Relaxed crystal structures

Mg2OSe (Pmmn), relaxed in HSE06:
{"group": "Pmmn", "origin": 2, "cell": {"a": 3.683, "b": 4.047, "c": 8.074}, "sites": [["Mg", "2a", 0.25, 0.25, 0.1699], ["Mg", "2b", 0.25, 0.75, 0.4549], ["O", "2a", 0.25, 0.25, 0.4238], ["Se", "2a", 0.25, 0.25, 0.8343]]}

Ca2OS (Pmmn), relaxed in HSE06:
{"group": "Pmmn", "origin": 2, "cell": {"a": 3.844, "b": 4.561, "c": 8.76}, "sites": [["Ca", "2a", 0.25, 0.25, 0.1572], ["Ca", "2b", 0.25, 0.75, 0.4347], ["O", "2a", 0.25, 0.25, 0.4147], ["S", "2a", 0.25, 0.25, 0.8328]]}

Mg2OTe (Pmmn), relaxed in HSE06:
{"group": "Pmmn", "origin": 2, "cell": {"a": 3.997, "b": 4.11, "c": 8.492}, "sites": [["Mg", "2a", 0.25, 0.25, 0.1923], ["Mg", "2b", 0.25, 0.75, 0.4847], ["O", "2a", 0.25, 0.25, 0.4342], ["Te", "2a", 0.25, 0.25, 0.8335]]}

Ca2OSe (Pmmn), relaxed in HSE06:
{"group": "Pmmn", "origin": 2, "cell": {"a": 4.008, "b": 4.607, "c": 8.894}, "sites": [["Ca", "2a", 0.25, 0.25, 0.164], ["Ca", "2b", 0.25, 0.75, 0.4474], ["O", "2a", 0.25, 0.25, 0.4177], ["Se", "2a", 0.25, 0.25, 0.8275]]}

Mg2OS (Pmmn), relaxed in HSE06:
{"group": "Pmmn", "origin": 2, "cell": {"a": 3.526, "b": 3.992, "c": 7.855}, "sites": [["Mg", "2a", 0.25, 0.25, 0.1595], ["Mg", "2b", 0.25, 0.75, 0.4427], ["O", "2a", 0.25, 0.25, 0.4184], ["S", "2a", 0.25, 0.25, 0.8365]]}

Sr2OSe (Pmmn), relaxed in HSE06:
{"group": "Pmmn", "origin": 2, "cell": {"a": 4.232, "b": 4.93, "c": 9.443}, "sites": [["Sr", "2a", 0.25, 0.25, 0.1619], ["Sr", "2b", 0.25, 0.75, 0.4457], ["O", "2a", 0.25, 0.25, 0.4155], ["Se", "2a", 0.25, 0.25, 0.8261]]}
